Relaxed crystal structures

SrLa4Pt4 (I4/m), relaxed in r2SCAN:
{"group": "I4/m", "cell": {"a": 9.659, "c": 5.934}, "sites": [["Sr", "2a", 0, 0, 0], ["La", "8h", 0.1787, 0.389, 0], ["Pt", "8h", 0.1115, 0.6924, 0]]}

SrLa4Pt4 (Pnma), no spin, relaxed in r2SCAN:
{"group": "Pnma", "cell": {"a": 7.965, "b": 14.986, "c": 7.99}, "sites": [["Sr", "4c", 0.3243, 0.25, 0.007], ["La", "8d", 0.0095, 0.0985, 0.174], ["La", "8d", 0.3442, 0.881, 0.1656], ["Pt", "4c", 0.1974, 0.25, 0.3643], ["Pt", "4c", 0.9504, 0.25, 0.8857], ["Pt", "8d", 0.1927, 0.9652, 0.456]]}

SrLa4Pt4H (P212121), no spin, relaxed in r2SCAN:
{"group": "P2_12_12_1", "cell": {"a": 8.196, "b": 15.205, "c": 7.801}, "sites": [["Sr", "4a", 0.3546, 0.2488, 0.2625], ["La", "4a", 0.0433, 0.0972, 0.432], ["La", "4a", 0.0328, 0.4013, 0.4172], ["La", "4a", 0.3323, 0.8834, 0.4405], ["La", "4a", 0.3016, 0.6192, 0.4071], ["Pt", "4a", 0.2294, 0.2435, 0.6258], ["Pt", "4a", 0.982, 0.2609, 0.1331], ["Pt", "4a", 0.1463, 0.9583, 0.7318], ["Pt", "4a", 0.1592, 0.5467, 0.725], ["H", "4a", 0.968, 0.0552, 0.1466]]}

La4H (P-43m), no spin, relaxed in r2SCAN:
{"group": "P-43m", "cell": {"a": 5.447}, "sites": [["La", "4e", 0.2449, 0.2449, 0.2449], ["H", "1a", 0, 0, 0]]}

SrPt2In5 (Immm), relaxed in r2SCAN:
{"group": "Immm", "cell": {"a": 4.366, "b": 8.06, "c": 10.745}, "sites": [["Sr", "2a", 0, 0, 0], ["Pt", "4j", 0.5, 0, 0.2552], ["In", "2d", 0.5, 0, 0.5], ["In", "8l", 0, 0.1947, 0.3469]]}

SrPtGa (P213), relaxed in r2SCAN:
{"group": "P2_13", "cell": {"a": 6.703}, "sites": [["Sr", "4a", 0.095, 0.095, 0.095], ["Pt", "4a", 0.8242, 0.8242, 0.8242], ["Ga", "4a", 0.4061, 0.4061, 0.4061]]}

SrPtGa (Pnma), relaxed in r2SCAN:
{"group": "Pnma", "cell": {"a": 7.465, "b": 4.588, "c": 7.667}, "sites": [["Sr", "4c", 0.0115, 0.25, 0.687], ["Pt", "4c", 0.3087, 0.25, 0.4006], ["Ga", "4c", 0.165, 0.25, 0.0807]]}

SrLaPt (Pmmn), relaxed in r2SCAN:
{"group": "Pmmn", "origin": 2, "cell": {"a": 4.437, "b": 5.806, "c": 8.727}, "sites": [["Sr", "2a", 0.25, 0.25, 0.1312], ["La", "2a", 0.25, 0.25, 0.5933], ["Pt", "2b", 0.25, 0.75, 0.6306]]}

SrLaPt (Pnma), relaxed in r2SCAN:
{"group": "Pnma", "cell": {"a": 7.928, "b": 5.085, "c": 9.015}, "sites": [["Sr", "4c", 0.0203, 0.25, 0.6686], ["La", "4c", 0.1427, 0.25, 0.0826], ["Pt", "4c", 0.2803, 0.25, 0.4053]]}
